Relaxed surfaces of SrGa2B2O7 (R-3c)

Miller indices refer to the conventional cell with roughly a = 5.0 Å, c = 48.2 Å. A slab's termination, or an adsorbate's site, needn't be the most stable one. Unless it was free, the lattice is the bulk crystal's, which may come from another functional.

A (01-18) slab (12 B, 12 Ga, 42 O and 6 Sr atoms), relaxed in r2SCAN+rVV10 with the first 24 atoms held:
72
Lattice="4.9432 0 0 0 20.0497 0 0 0 24.7769" pbc="T T F"
O 1.646 7.892 11.219
O 3.298 17.916 11.219
Ga 0 8.73 11.397
Ga 0 18.755 11.397
O 3.007 3.751 11.619
O 1.936 13.776 11.619
O 3.833 7.363 11.982
O 1.11 17.388 11.982
B 2.472 7.32 12.156
B 2.472 17.345 12.156
O 0 0.138 12.388
Sr 0 5.15 12.388
O 0 10.162 12.388
Sr 0 15.175 12.388
B 2.472 2.98 12.621
B 2.472 13.005 12.621
O 1.11 2.936 12.795
O 3.833 12.961 12.795
O 1.936 6.549 13.158
O 3.007 16.574 13.158
Ga 0 1.57 13.38
Ga 0 11.594 13.38
O 3.298 2.408 13.558
O 1.646 12.433 13.558
O 0.48 0.376 7.669
O 4.464 10.401 7.669
O 1.58 9.454 8.528
O 3.363 19.479 8.528
O 0.266 6.538 8.634
B 0.24 9.716 8.596
O 4.678 16.563 8.634
B 4.703 19.741 8.596
Ga 1.971 0.618 8.692
Ga 2.972 10.643 8.692
Sr 2.607 7.242 8.908
Sr 2.336 17.267 8.908
O 3.505 4.998 9.102
O 1.438 15.023 9.102
B 4.858 5.367 9.177
B 0.086 15.391 9.177
O 2.594 2.097 9.325
O 2.349 12.122 9.325
O 4.358 9.279 9.671
O 0.585 19.304 9.671
Ga 2.397 3.767 9.871
Ga 2.546 13.792 9.871
O 0.754 4.592 9.988
O 4.189 14.617 9.988
O 4.189 5.708 14.789
O 0.754 15.733 14.789
Ga 2.546 6.533 14.906
Ga 2.397 16.558 14.906
O 0.585 1.021 15.106
O 4.358 11.046 15.106
O 2.349 8.203 15.452
O 2.594 18.228 15.452
B 0.086 4.933 15.6
B 4.858 14.958 15.6
O 1.438 5.302 15.675
O 3.505 15.327 15.675
Sr 2.336 3.058 15.869
Sr 2.607 13.083 15.869
O 4.678 3.762 16.143
Ga 2.972 9.681 16.085
O 0.266 13.786 16.143
Ga 1.971 19.706 16.085
B 4.703 0.584 16.181
O 3.363 0.846 16.249
B 0.24 10.609 16.181
O 1.58 10.871 16.249
O 4.464 9.924 17.108
O 0.48 19.949 17.108

A (0001) slab (8 B, 8 Ga, 28 O and 4 Sr atoms), relaxed in r2SCAN+rVV10 with the first 22 atoms held:
48
Lattice="4.9432 0 0 0 8.5618 0 0 0 31.8824" pbc="T T F"
Ga 0 2.854 13.563
Ga 2.472 7.135 13.563
B 0 0 14.29
B 2.472 4.281 14.29
O 4.408 1.263 14.353
O 1.646 3.186 14.353
O 3.833 4.113 14.353
O 1.936 5.544 14.353
O 4.117 7.467 14.353
O 1.361 8.394 14.353
Sr 2.472 1.427 15.941
Sr 0 5.708 15.941
O 0.536 1.591 17.529
O 3.582 3.022 17.529
O 0.826 3.949 17.529
O 3.007 5.872 17.529
O 1.11 7.303 17.529
O 3.298 8.23 17.529
B 0 2.854 17.593
B 2.472 7.135 17.593
Ga 0 0 18.32
Ga 2.472 4.281 18.32
Sr 0.024 8.081 8.698
O 2.443 7.994 9.045
O 4.521 3.924 9.162
O 1.506 5.308 9.367
O 1.321 1.451 9.46
B 0.165 5.086 9.53
B 2.475 0.755 9.563
O 3.695 1.173 9.958
O 4.354 6.175 9.957
Ga 4.932 2.523 10.216
Ga 2.572 6.447 10.266
O 2.219 7.226 11.815
O 0.269 3.09 11.854
O 4.674 8.326 20.029
O 2.724 4.19 20.068
Ga 2.372 4.968 21.616
Ga 0.011 0.331 21.666
O 1.248 1.681 21.925
O 0.589 5.24 21.925
B 2.468 2.099 22.319
O 3.622 1.403 22.423
B 4.779 6.33 22.353
O 3.437 6.107 22.515
O 0.422 7.492 22.72
O 2.5 3.422 22.838
Sr 4.919 3.334 23.184
